Relaxed point defects in Ga3AlN4 (Cm)

Each is one defect in a periodic cell, named by the atoms that it adds and removes. Nearby atoms may have rearranged, and its site needn't be the most stable one. Unless it was free, the lattice is the bulk crystal's, which may come from another functional.

Ni in place of one Al atom (Al8Ga27N36Ni, charge -2, atomic moments summing to 1 μB), loosely relaxed in r2SCAN:
72
Lattice="0 -9.4907 0 9.0704 0 4.8358 -8.3997 -4.7454 4.8317" pbc="T T T"
Ga 0.006 -6.322 0.003
Ga 0.005 -3.164 0.002
N -1.459 -9.489 1.269
N -1.468 -6.332 1.272
N -1.468 -3.154 1.271
Ga -1.294 -7.905 2.393
Ga -1.274 -4.742 2.412
Ga -1.294 -1.582 2.393
Ga -4.423 -11.073 2.808
Ga 1.406 -9.491 2.796
Ga -4.424 -7.913 2.807
Ga 1.39 -6.296 2.823
Ga -4.427 -4.747 2.804
Ga 1.39 -3.194 2.821
N 0.414 -11.066 3.337
N -5.425 -9.493 3.346
N 0.414 -7.916 3.336
N 0.417 -4.744 3.25
N -5.406 -12.646 3.358
N 6.211 -9.492 3.362
N -5.404 -6.34 3.359
N 6.223 -6.327 3.366
N 6.221 -3.169 3.368
N -2.713 -11.06 3.704
N 3.117 -9.489 3.722
N -2.714 -7.921 3.703
N 3.125 -6.327 3.718
N -2.713 -4.745 3.722
N 3.124 -3.161 3.719
Ga -2.548 -9.49 4.826
Ga 3.248 -7.901 4.827
Ga -2.558 -6.334 4.829
Ga 3.241 -4.744 4.84
Ga -2.553 -3.156 4.83
Ga 3.247 -1.586 4.827
Al -5.711 -12.652 5.213
Al 0.111 -11.081 5.213
Al -5.713 -9.491 5.219
Al 5.932 -9.491 5.218
Al 0.112 -7.907 5.212
Al -5.713 -6.331 5.213
Al 5.935 -6.325 5.22
Al 5.934 -3.168 5.221
Ni 0.051 -4.772 5.433
N -0.899 -12.501 5.741
N -6.631 -11.079 5.697
N -0.803 -9.495 5.706
N -6.633 -7.905 5.697
N 4.999 -7.911 5.715
N -0.911 -6.502 5.746
N -6.644 -4.746 5.7
N 5.02 -4.747 5.719
N 4.998 -1.581 5.716
N -4.047 -12.656 6.106
N 1.793 -11.068 6.108
N -4.028 -9.49 6.1
N 1.793 -7.912 6.109
N -4.049 -6.325 6.107
N 1.911 -4.745 6.176
Ga -3.865 -11.076 7.226
Ga 1.941 -9.491 7.224
Ga -3.866 -7.904 7.228
Ga 1.946 -6.312 7.22
Ga -3.873 -4.745 7.221
Ga 1.945 -3.177 7.22
Ga -1.155 -12.676 7.603
Ga -1.181 -9.492 7.628
Ga -1.156 -6.308 7.605
N 0.545 -12.642 8.566
N 0.537 -9.489 8.555
N 0.545 -6.335 8.564
Ga 0.673 -4.743 9.646

Ni in place of one Al atom (Al8Ga27N36Ni, charge +2, atomic moments summing to 0.9 μB), loosely relaxed in r2SCAN:
72
Lattice="0 -9.4907 0 9.0704 0 4.8358 -8.3997 -4.7454 4.8317" pbc="T T T"
Ga 0.011 -9.488 0.007
Ga 0.002 -6.316 0.009
Ga 0.003 -3.172 0.004
N -1.458 -9.496 1.274
N -1.468 -6.328 1.279
N -1.459 -3.169 1.282
Ga -1.302 -7.917 2.388
Ga -1.335 -4.757 2.384
Ga -1.297 -1.581 2.394
Ga -4.418 -11.072 2.808
Ga 1.415 -9.499 2.799
Ga -4.421 -7.917 2.798
Ga 1.416 -6.372 2.808
Ga -4.438 -4.741 2.798
Ga 1.412 -3.138 2.82
N -5.426 -12.654 3.345
N 0.405 -11.075 3.35
N 6.231 -9.489 3.348
N 0.406 -7.924 3.34
N -5.432 -6.328 3.338
N 6.231 -6.325 3.345
N 6.236 -3.158 3.337
N -5.413 -9.491 3.358
N 0.391 -4.766 3.375
N -2.695 -11.077 3.731
N 3.122 -9.492 3.723
N -2.704 -7.912 3.719
N 3.117 -6.332 3.724
N -2.723 -4.745 3.715
N 3.119 -3.158 3.724
Ga 3.263 -11.067 4.838
Ga -2.575 -9.492 4.834
Ga 3.262 -7.915 4.833
Ga -2.596 -6.329 4.8
Ga 3.259 -4.746 4.794
Ga -2.586 -3.176 4.816
Al -5.716 -12.657 5.219
Al 0.141 -11.049 5.21
Al -5.71 -9.494 5.227
Al 5.936 -9.493 5.225
Al 0.138 -7.934 5.196
Al -5.718 -6.325 5.221
Al 5.926 -6.334 5.217
Ni 0.108 -4.746 5.223
Al 5.93 -3.156 5.219
N -6.647 -11.072 5.724
N -0.822 -9.49 5.714
N -6.652 -7.916 5.73
N 5.005 -7.913 5.716
N -0.812 -6.321 5.691
N -6.639 -4.748 5.713
N 4.983 -4.745 5.707
N -0.798 -3.168 5.726
N 5.008 -1.582 5.721
N -4.027 -12.656 6.106
N 1.796 -11.059 6.112
N -4.034 -9.491 6.11
N 1.791 -7.908 6.107
N -4.028 -6.327 6.103
N 1.748 -4.718 6.111
Ga -3.87 -11.07 7.22
Ga 1.956 -9.487 7.242
Ga -3.869 -7.912 7.216
Ga 1.932 -6.358 7.241
Ga -3.873 -4.746 7.226
Ga 1.935 -12.612 7.252
Ga -1.162 -9.491 7.641
Ga -1.169 -12.656 7.678
Ga -1.167 -6.31 7.664
N 0.539 -12.647 8.573
N 0.545 -9.488 8.561
N 0.54 -6.325 8.564

Ni in place of one Al atom (Al17Ga54N72Ni, atomic moments summing to 2.6 μB), relaxed in r2SCAN:
144
Lattice="-6.4941 -3.1636 -9.6689 0.6708 -7.9089 9.6675 -11.6467 6.3272 -0.0027" pbc="T T T"
Al -15.46 1.584 -9.282
N -10.565 -1.587 -8.783
N -7.956 -3.165 -8.39
N -13.786 1.583 -8.39
Ga -7.797 -1.585 -7.269
Ga -13.622 0.001 -7.273
Ga -5.094 -3.165 -6.856
Ga -10.919 -1.58 -6.857
N -6.094 -4.745 -6.314
N -6.093 -1.583 -6.315
N -11.921 -0.002 -6.311
N -9.204 -1.583 -5.941
N -15.028 0 -5.944
N -15.027 3.162 -5.942
Ga -9.068 -3.165 -4.834
Ga -14.896 -1.582 -4.838
Ga -9.072 -0.002 -4.833
Ga -14.893 1.581 -4.836
Ga -14.891 4.744 -4.837
Al -6.387 -4.745 -4.445
Al -12.213 -3.162 -4.448
Al -6.386 -1.578 -4.446
Al -12.213 0 -4.443
Al -12.211 3.164 -4.444
N -7.317 -6.329 -3.953
N -7.315 -3.161 -3.952
N -13.145 -1.582 -3.951
N -7.319 0.001 -3.949
N -13.142 1.583 -3.949
N -4.711 -4.746 -3.555
N -10.536 -3.161 -3.558
N -16.359 -1.583 -3.559
N -4.709 -1.581 -3.556
N -10.536 -0.001 -3.555
N -10.534 3.163 -3.556
Ga -4.551 -6.329 -2.439
Ga -10.382 -4.744 -2.438
Ga -16.199 -3.163 -2.438
Ga -4.549 -3.162 -2.438
Ga -10.374 -1.582 -2.436
Ga -4.55 0 -2.435
Ga -10.375 1.581 -2.438
Ga -7.667 -6.337 -2.024
Ga -13.496 -4.745 -2.024
Ga -7.665 -3.154 -2.023
Ga -13.498 -1.582 -2.025
Ga -1.847 -1.583 -2.022
Ga -7.671 0.005 -2.023
Ga -13.496 1.581 -2.024
N -8.67 -7.912 -1.481
N -8.661 -4.744 -1.524
N -14.495 -3.164 -1.483
N -2.846 -3.164 -1.481
N -8.668 -1.578 -1.482
N -14.495 0 -1.483
N -2.846 -0.002 -1.48
N -8.671 1.584 -1.482
N -5.958 -9.491 -1.106
N -5.955 -6.329 -1.108
N -11.783 -4.746 -1.108
N -5.953 -3.162 -1.108
N -11.783 -1.583 -1.111
N -5.956 -0.001 -1.106
N -11.781 1.581 -1.109
N -11.78 4.744 -1.109
Ga -5.821 -7.909 0.001
Ga -11.651 -6.326 -0.002
Ga -5.816 -4.745 -0.006
Ga -11.649 -3.165 -0.003
Ga -5.817 -1.583 0.002
Ga -11.646 -0.002 -0.003
Ga -5.823 1.583 -0.001
Ga -11.646 3.162 -0.002
Ga -11.645 6.326 -0.003
Al -8.958 -7.917 0.386
Al -3.139 -6.329 0.389
Ni -8.961 -4.746 0.389
Al -14.789 -3.163 0.386
Al -3.138 -3.163 0.388
Al -8.957 -1.572 0.385
Al -3.138 -0.002 0.389
Al -8.964 1.587 0.387
N -4.071 -7.909 0.886
N -9.919 -6.366 0.9
N -15.719 -4.744 0.883
N -4.065 -4.745 0.884
N -9.917 -3.124 0.899
N -4.067 -1.582 0.886
N -9.895 0.007 0.883
N -9.896 3.166 0.884
N -7.286 -7.913 1.279
N -7.247 -4.745 1.299
N -13.114 -3.164 1.277
N -1.463 -3.164 1.28
N -7.284 -1.578 1.277
N -13.11 -0.001 1.277
N -7.287 1.583 1.277
Ga -7.128 -6.336 2.401
Ga -12.95 -4.744 2.396
Ga -1.304 -4.747 2.398
Ga -7.128 -3.154 2.401
Ga -12.95 -1.583 2.395
Ga -1.303 -1.582 2.399
Ga -7.126 0.004 2.397
Ga -4.424 -7.91 2.812
Ga -10.25 -6.326 2.819
Ga -4.428 -4.745 2.809
Ga -10.249 -3.166 2.818
Ga -4.422 -1.581 2.811
Ga -10.249 -0.001 2.809
Ga -10.249 3.163 2.809
N -5.421 -6.329 3.357
N -11.248 -4.745 3.355
N -5.42 -3.161 3.356
N -11.248 -1.58 3.356
N -5.423 0.001 3.353
N -11.247 1.581 3.35
N -2.709 -7.91 3.728
N -8.534 -6.329 3.728
N -2.712 -4.746 3.727
N -8.533 -3.164 3.728
N -2.708 -1.583 3.728
N -8.534 -0.001 3.725
Ga -2.577 -6.327 4.834
Ga -8.398 -4.746 4.833
Ga -2.576 -3.164 4.835
Ga -8.399 -1.582 4.832
Al -5.718 -6.326 5.224
Al 0.106 -4.748 5.222
Al -5.719 -3.162 5.224
Al -11.54 -1.581 5.224
N -0.825 -6.327 5.72
N -6.648 -4.744 5.719
N -12.47 -3.163 5.718
N -6.648 -1.58 5.719
N -4.04 -6.327 6.113
N -4.042 -3.165 6.112
N -9.862 -1.581 6.112
Ga -3.88 -4.745 7.232
Ga -9.704 -3.164 7.23
Ga -1.178 -6.33 7.646
Ga -7.003 -4.744 7.644
N -8.001 -3.162 8.185
N -5.288 -4.746 8.558

Co in place of one Ga atom (Al9CoGa26N36, atomic moments summing to 3.7 μB), relaxed in r2SCAN:
72
Lattice="0 -9.4907 0 9.0704 0 4.8358 -8.3997 -4.7454 4.8317" pbc="T T T"
Co 0.001 -9.486 0.002
N -1.45 -9.495 1.297
N -1.463 -6.325 1.273
N -1.463 -3.166 1.274
Ga -1.301 -7.901 2.397
Ga -1.302 -4.745 2.395
Ga -1.3 -1.592 2.401
Ga -4.422 -11.074 2.813
Ga 1.398 -9.489 2.824
Ga -4.423 -7.91 2.813
Ga 1.4 -6.326 2.812
Ga -4.421 -4.747 2.813
Ga 1.401 -3.164 2.812
N -5.418 -12.656 3.355
N 0.402 -11.075 3.357
N -5.422 -9.492 3.352
N 6.216 -9.491 3.355
N 0.4 -7.906 3.357
N -5.421 -6.328 3.355
N 6.222 -6.327 3.355
N 0.401 -4.746 3.353
N 6.219 -3.167 3.354
N -2.708 -11.074 3.731
N 3.118 -9.488 3.731
N -2.708 -7.908 3.729
N 3.116 -6.326 3.727
N -2.705 -4.745 3.727
N 3.115 -3.161 3.727
Ga -2.576 -9.49 4.834
Ga 3.254 -7.906 4.835
Ga -2.578 -6.325 4.835
Ga 3.253 -4.743 4.831
Ga -2.576 -3.165 4.836
Ga 3.256 -1.58 4.833
Al -5.73 -12.653 5.222
Al 0.106 -11.073 5.226
Al -5.722 -9.49 5.22
Al 5.943 -9.492 5.227
Al 0.104 -7.91 5.226
Al -5.733 -6.325 5.221
Al 5.929 -6.328 5.224
Al 0.106 -4.747 5.221
Al 5.929 -3.164 5.224
N -6.655 -11.07 5.715
N -0.825 -9.492 5.719
N -6.655 -7.91 5.715
N 5.005 -7.913 5.723
N -0.824 -6.327 5.718
N -6.652 -4.742 5.733
N 5 -4.747 5.721
N -0.822 -3.166 5.72
N 5.005 -1.58 5.723
N -4.046 -12.652 6.107
N 1.787 -11.069 6.108
N -4.044 -9.489 6.109
N 1.784 -7.908 6.11
N -4.048 -6.326 6.107
N 1.785 -4.745 6.107
Ga -3.881 -11.072 7.226
Ga 1.946 -9.49 7.229
Ga -3.883 -7.906 7.225
Ga 1.951 -6.324 7.227
Ga -3.883 -4.743 7.225
Ga 1.957 -3.164 7.222
Ga -1.184 -12.658 7.646
Ga -1.18 -9.491 7.644
Ga -1.189 -6.326 7.644
N 0.545 -12.667 8.541
N 0.531 -6.31 8.545
N 0.537 -9.488 8.557
Ga 0.669 -11.08 9.662
Ga 0.668 -7.897 9.663

Co in place of one Ga atom (Al9CoGa26N36, charge +2), relaxed in r2SCAN:
72
Lattice="0 -9.4907 0 9.0704 0 4.8358 -8.3997 -4.7454 4.8317" pbc="T T T"
Ga 0.007 -6.294 0.052
Ga 0.006 -3.177 0.055
N -1.364 -9.484 1.201
N -1.464 -6.315 1.285
N -1.465 -3.157 1.287
Ga -1.276 -7.86 2.418
Ga -1.295 -4.736 2.418
Ga -1.277 -1.612 2.419
Ga -4.416 -11.054 2.814
Ga 1.366 -9.484 2.849
Ga -4.416 -7.912 2.813
Ga 1.412 -6.312 2.831
Ga -4.406 -4.738 2.815
Ga 1.412 -3.162 2.83
N 6.199 -9.482 3.343
N -5.412 -12.646 3.35
N 0.405 -11.073 3.37
N -5.413 -9.484 3.365
N 0.406 -7.893 3.37
N -5.411 -6.321 3.351
N 6.241 -6.328 3.365
N 0.407 -4.737 3.365
N 6.24 -3.148 3.364
N -2.695 -11.051 3.717
N 3.094 -9.481 3.725
N -2.695 -7.908 3.717
N 3.125 -6.319 3.74
N -2.7 -4.735 3.738
N 3.124 -3.151 3.74
Ga -2.578 -12.644 4.836
Ga 3.247 -11.065 4.842
Ga -2.565 -9.479 4.844
Co 9.06 -9.475 4.836
Ga 3.246 -7.896 4.843
Ga -2.579 -6.317 4.838
Ga 3.262 -4.735 4.835
Al -5.729 -12.612 5.199
Al 0.103 -11.063 5.245
Al -5.702 -9.483 5.231
Al 5.906 -9.482 5.194
Al 0.104 -7.901 5.244
Al -5.729 -6.354 5.199
Al 5.927 -6.318 5.232
Al 0.105 -4.738 5.229
Al 5.927 -3.157 5.232
N -6.65 -11.059 5.729
N -0.819 -9.482 5.729
N -6.65 -7.909 5.729
N 5.012 -7.911 5.726
N -0.822 -6.317 5.743
N -6.767 -4.741 5.665
N 5.004 -4.738 5.727
N -0.822 -3.157 5.74
N 5.01 -1.565 5.727
N -4.066 -12.648 6.103
N 1.779 -11.069 6.148
N -4.027 -9.481 6.122
N 1.778 -7.891 6.146
N -4.067 -6.313 6.105
N 1.784 -4.735 6.117
Ga -3.901 -14.226 7.222
Ga -3.879 -11.066 7.237
Ga -3.879 -7.896 7.236
Ga 1.987 -6.295 7.22
Ga 1.988 -3.173 7.217
Ga 1.959 -9.479 7.253
Ga -1.215 -12.662 7.639
Ga -1.18 -9.483 7.645
Ga -1.216 -6.302 7.641
N 0.55 -12.75 8.641
N 0.538 -9.48 8.57
N 0.552 -6.207 8.651

Co in place of one Ga atom (Al9CoGa26N36, charge -2, atomic moments summing to 1.9 μB), loosely relaxed in r2SCAN:
72
Lattice="0 -9.4907 0 9.0704 0 4.8358 -8.3997 -4.7454 4.8317" pbc="T T T"
Co 0.257 -9.495 0.182
N -1.544 -9.489 1.292
N -1.472 -6.32 1.281
N -1.473 -3.168 1.281
Ga -1.308 -11.034 2.354
Ga -1.307 -7.944 2.355
Ga -1.309 -4.744 2.389
Ga -4.421 -11.074 2.799
Ga 1.386 -9.491 2.793
Ga -4.422 -7.909 2.799
Ga 1.389 -6.335 2.799
Ga -4.437 -4.746 2.815
Ga 1.387 -3.157 2.799
N -5.422 -12.647 3.343
N -5.425 -9.491 3.345
N 6.179 -9.493 3.332
N -5.423 -6.335 3.344
N 0.397 -4.747 3.35
N 0.387 -11.078 3.358
N 0.388 -7.907 3.359
N 6.214 -6.322 3.356
N 6.212 -3.174 3.356
N -2.713 -11.075 3.727
N 3.108 -9.489 3.746
N -2.714 -7.903 3.726
N 3.106 -6.323 3.719
N -2.716 -4.743 3.723
N 3.104 -3.164 3.718
Ga 3.239 -11.072 4.833
Ga -2.581 -9.489 4.82
Ga 3.238 -7.907 4.834
Ga -2.568 -6.329 4.828
Ga 3.24 -4.743 4.834
Ga -2.565 -3.158 4.829
Al -5.707 -12.649 5.219
Al 0.1 -11.078 5.223
Al -5.731 -9.49 5.214
Al 5.934 -9.491 5.207
Al 0.1 -7.904 5.224
Al -5.708 -6.329 5.22
Al 5.929 -6.329 5.223
Al 0.107 -4.746 5.224
Al 5.928 -3.163 5.223
N -6.648 -11.067 5.711
N -0.831 -9.491 5.718
N -6.648 -7.913 5.712
N 4.984 -7.901 5.709
N -0.827 -6.323 5.708
N 4.993 -4.747 5.719
N -0.824 -3.169 5.71
N 4.985 -1.591 5.709
N -6.408 -4.743 5.82
N -4.016 -12.626 6.103
N 1.777 -11.071 6.106
N -4.05 -9.489 6.102
N 1.776 -7.906 6.107
N -4.016 -6.352 6.104
N 1.785 -4.743 6.105
Ga -3.875 -11.067 7.227
Ga 1.931 -9.489 7.229
Ga -3.877 -7.911 7.227
Ga -3.922 -4.743 7.202
Ga 1.905 -12.662 7.266
Ga 1.904 -6.315 7.267
Ga -1.163 -12.677 7.668
Ga -1.171 -9.492 7.655
Ga -1.167 -6.311 7.665
N 0.516 -12.645 8.548
N 0.512 -6.339 8.543
N 0.539 -9.489 8.568
Ga 0.66 -11.113 9.648
Ga 0.659 -7.864 9.649

Co in place of one Ga atom (Al9CoGa26N36, charge -1, atomic moments summing to 2.8 μB), loosely relaxed in r2SCAN:
72
Lattice="0 -9.4907 0 9.0704 0 4.8358 -8.3997 -4.7454 4.8317" pbc="T T T"
N -1.463 -9.489 1.274
N -1.465 -6.321 1.273
N -1.465 -3.166 1.272
Ga 4.506 -9.49 2.403
Ga -1.287 -7.908 2.405
Ga -1.295 -4.744 2.397
Ga -1.286 -1.579 2.404
Ga -4.421 -11.072 2.806
Co 1.402 -9.492 2.808
Ga -4.421 -7.914 2.806
Ga 1.391 -6.344 2.816
Ga -4.426 -4.747 2.81
Ga 1.392 -3.151 2.816
N -5.417 -12.65 3.339
N -5.417 -6.336 3.339
N -5.424 -9.493 3.35
N 6.228 -9.492 3.354
N 0.375 -7.87 3.369
N 6.222 -6.326 3.355
N 0.403 -4.748 3.354
N 6.222 -3.167 3.355
N 0.375 -1.627 3.369
N -2.714 -11.07 3.727
N 3.157 -9.49 3.749
N -2.715 -7.909 3.727
N 3.116 -6.325 3.727
N -2.708 -4.744 3.724
N 3.117 -3.165 3.727
Ga -2.573 -12.652 4.832
Ga -8.397 -11.072 4.831
Ga 3.249 -11.06 4.822
Ga -2.573 -9.49 4.832
Ga -8.397 -7.906 4.831
Ga 3.247 -7.92 4.823
Ga -2.573 -6.327 4.832
Ga -8.377 -4.744 4.84
Ga 3.247 -4.745 4.83
Al -5.722 -12.666 5.217
Al 0.107 -11.077 5.211
Al -5.721 -9.492 5.221
Al 5.932 -9.492 5.223
Al 0.107 -7.909 5.211
Al -5.723 -6.318 5.217
Al 5.93 -6.329 5.225
Al 0.104 -4.747 5.22
Al 5.93 -3.164 5.225
N -6.629 -4.747 5.65
N -6.645 -11.073 5.713
N -0.825 -9.493 5.723
N -6.645 -7.912 5.713
N 5.007 -7.907 5.722
N -0.829 -6.325 5.728
N 4.999 -4.747 5.717
N -0.829 -3.17 5.728
N 5.007 -1.586 5.722
N -4.038 -12.651 6.105
N 1.783 -11.075 6.112
N -4.041 -9.49 6.109
N 1.782 -7.907 6.112
N -4.039 -6.328 6.105
N 1.782 -4.746 6.111
Ga -3.883 -11.075 7.228
Ga 1.944 -9.491 7.223
Ga -3.883 -7.905 7.228
Ga 1.943 -6.329 7.231
Ga 1.944 -3.162 7.231
Ga -1.178 -12.657 7.65
Ga -1.176 -9.491 7.644
Ga -1.178 -6.325 7.649
N 0.536 -12.649 8.557
N 0.54 -9.49 8.558
N 0.536 -6.33 8.557

Co in place of one Ga atom (Al9CoGa26N36, charge +1, atomic moments summing to 4.5 μB), relaxed in r2SCAN:
72
Lattice="0 -9.4907 0 9.0704 0 4.8358 -8.3997 -4.7454 4.8317" pbc="T T T"
Ga 0.001 -6.31 0.018
Ga 0.002 -3.178 0.02
N -1.434 -9.491 1.254
N -1.466 -6.325 1.275
N -1.466 -3.162 1.275
Ga -1.294 -7.887 2.404
Ga -1.302 -4.744 2.402
Ga -1.295 -1.6 2.405
Ga -4.422 -11.07 2.81
Ga 1.387 -9.491 2.834
Ga -4.422 -7.915 2.81
Ga 1.404 -6.323 2.817
Ga -4.418 -4.747 2.81
Ga 1.404 -3.166 2.817
N -5.422 -12.656 3.35
N 6.217 -9.491 3.35
N -5.422 -6.329 3.348
N 0.401 -11.075 3.355
N -5.421 -9.493 3.353
N 0.402 -7.907 3.355
N 6.23 -6.33 3.356
N 0.401 -4.745 3.354
N 6.23 -3.161 3.356
N -2.705 -11.068 3.721
N 3.109 -9.489 3.723
N -2.705 -7.911 3.72
N 3.119 -6.326 3.729
N -2.706 -4.744 3.727
N 3.118 -3.161 3.729
Ga -2.573 -9.489 4.835
Ga 3.25 -7.905 4.833
Ga -2.577 -6.326 4.831
Ga 3.254 -4.743 4.83
Ga -2.577 -3.163 4.832
Ga 3.25 -1.581 4.833
Al -5.72 -12.637 5.21
Al 0.102 -11.072 5.228
Al -5.713 -9.491 5.221
Al 5.918 -9.492 5.211
Al 0.102 -7.911 5.227
Al -5.719 -6.345 5.209
Al 5.926 -6.326 5.224
Al 0.104 -4.745 5.22
Al 5.925 -3.165 5.224
N -6.651 -11.071 5.718
N -0.824 -9.492 5.719
N -6.651 -7.911 5.718
N 5.004 -7.913 5.721
N -0.822 -6.328 5.724
N -6.687 -4.746 5.7
N 4.999 -4.746 5.721
N -0.823 -3.165 5.724
N 5.003 -1.579 5.721
N -4.05 -12.654 6.105
N 1.78 -11.074 6.119
N -4.038 -9.489 6.112
N 1.78 -7.907 6.118
N -4.05 -6.324 6.105
N 1.78 -4.744 6.111
Ga -3.88 -11.071 7.229
Ga 1.949 -9.49 7.233
Ga -3.88 -7.907 7.228
Ga 1.964 -6.32 7.215
Ga -3.886 -4.744 7.223
Ga 1.963 -3.169 7.216
Ga -1.198 -12.659 7.637
Ga -1.18 -9.491 7.641
Ga -1.198 -6.323 7.636
N 0.543 -12.683 8.585
N 0.537 -9.488 8.557
N 0.543 -6.293 8.587
Co 0.674 -4.744 9.664

Mn in place of one Al atom (Al8Ga27MnN36, charge +4), loosely relaxed in r2SCAN:
72
Lattice="0 -9.4907 0 9.0704 0 4.8358 -8.3997 -4.7454 4.8317" pbc="T T T"
Ga 0.012 -9.489 0.024
Ga 0.004 -6.307 0.012
Ga 0.002 -3.18 0.012
N -1.46 -9.49 1.277
N -1.45 -6.325 1.289
N -1.456 -3.166 1.287
Ga -1.31 -11.062 2.39
Ga -1.307 -7.919 2.393
Ga -1.391 -4.745 2.359
Ga 4.509 0.001 2.404
Ga -4.417 -11.065 2.807
Ga 1.418 -9.491 2.806
Ga -4.417 -7.918 2.807
Ga 1.451 -6.418 2.795
Ga -4.449 -4.747 2.792
Ga 1.449 -3.078 2.795
N -5.434 -12.659 3.343
N -5.434 -6.326 3.343
N 6.235 -6.33 3.34
N 6.236 -3.161 3.34
N 0.39 -11.076 3.351
N -5.413 -9.493 3.356
N 6.214 -9.493 3.352
N 0.394 -7.91 3.352
N 0.385 -4.743 3.517
N -2.693 -11.076 3.738
N 3.115 -9.492 3.736
N -2.693 -7.906 3.74
N 3.119 -6.334 3.731
N -2.729 -4.747 3.717
N 3.117 -3.159 3.731
Ga 3.272 -11.061 4.841
Ga -2.581 -9.492 4.84
Ga 3.274 -7.922 4.842
Ga -2.658 -6.322 4.791
Ga 3.317 -4.746 4.753
Ga -2.66 -3.17 4.786
Al -5.721 -12.661 5.226
Al 0.148 -11.021 5.197
Al -5.705 -9.49 5.226
Al 5.93 -9.492 5.246
Al 0.147 -7.956 5.198
Al -5.724 -6.322 5.227
Al 5.932 -6.337 5.224
Mn 0.107 -4.744 5.221
Al 5.929 -3.155 5.222
N -6.653 -11.065 5.73
N -0.824 -9.491 5.722
N -6.654 -7.918 5.733
N 5.01 -7.908 5.726
N -0.752 -6.204 5.688
N -6.643 -4.747 5.726
N 4.988 -4.747 5.71
N -0.75 -3.288 5.681
N 5.007 -1.585 5.724
N 1.631 -4.749 6.024
N -4.03 -12.657 6.117
N 1.785 -11.072 6.106
N -4.035 -9.49 6.117
N 1.786 -7.911 6.107
N -4.035 -6.323 6.114
Ga -3.862 -11.067 7.21
Ga -3.865 -7.914 7.212
Ga 1.941 -12.562 7.288
Ga 1.955 -9.49 7.257
Ga 1.941 -6.416 7.286
Ga -1.16 -9.489 7.65
Ga -1.189 -12.67 7.741
Ga -1.189 -6.316 7.734
N 0.538 -12.655 8.566
N 0.545 -9.489 8.563
N 0.54 -6.322 8.564

Mn in place of one Al atom (Al8Ga27MnN36, charge +2, atomic moments summing to 1.9 μB), relaxed in r2SCAN:
72
Lattice="0 -9.4907 0 9.0704 0 4.8358 -8.3997 -4.7454 4.8317" pbc="T T T"
Ga 0.008 -9.489 0.015
Ga 0.002 -6.317 0.008
Ga 0.002 -3.171 0.007
N -1.462 -9.49 1.279
N -1.46 -6.322 1.287
N -1.458 -3.167 1.286
Ga -1.305 -7.913 2.394
Ga -1.35 -4.744 2.382
Ga -1.303 -1.576 2.393
Ga -4.42 -11.071 2.811
Ga 1.411 -9.49 2.809
Ga -4.421 -7.915 2.811
Ga 1.43 -6.38 2.813
Ga -4.44 -4.747 2.799
Ga 1.431 -3.113 2.812
N -5.433 -12.661 3.345
N -5.435 -6.325 3.345
N 6.234 -6.332 3.344
N 6.235 -3.162 3.343
N 0.4 -11.071 3.35
N -5.414 -9.493 3.361
N 6.22 -9.492 3.358
N 0.399 -7.913 3.352
N 0.394 -4.744 3.436
N -2.697 -11.075 3.734
N 3.118 -9.49 3.73
N -2.699 -7.906 3.734
N 3.121 -6.334 3.728
N -2.723 -4.746 3.718
N 3.122 -3.156 3.728
Ga 3.264 -11.064 4.839
Ga -2.58 -9.491 4.837
Ga 3.264 -7.916 4.84
Ga -2.619 -6.321 4.805
Ga 3.274 -4.745 4.785
Ga -2.618 -3.17 4.805
Al -5.721 -12.658 5.224
Al 0.142 -11.045 5.203
Al -5.71 -9.492 5.229
Al 5.929 -9.491 5.237
Al 0.141 -7.94 5.206
Al -5.721 -6.325 5.225
Al 5.93 -6.333 5.223
Mn 0.104 -4.747 5.22
Al 5.93 -3.159 5.223
N -6.652 -11.068 5.733
N -0.822 -9.493 5.72
N -6.652 -7.916 5.733
N 5.005 -7.909 5.726
N -0.79 -6.267 5.703
N -6.644 -4.746 5.721
N 4.984 -4.746 5.71
N -0.79 -3.226 5.701
N 5.006 -1.584 5.726
N -4.032 -12.655 6.109
N 1.788 -11.068 6.111
N -4.036 -9.49 6.115
N 1.788 -7.912 6.112
N -4.033 -6.325 6.11
N 1.705 -4.745 6.069
Ga -3.871 -11.071 7.221
Ga 1.954 -9.491 7.246
Ga -3.871 -7.91 7.221
Ga -3.884 -4.744 7.232
Ga 1.933 -12.606 7.258
Ga 1.932 -6.375 7.259
Ga -1.163 -9.492 7.65
Ga -1.18 -12.668 7.7
Ga -1.181 -6.316 7.7
N 0.537 -12.653 8.569
N 0.545 -9.49 8.564
N 0.537 -6.325 8.569
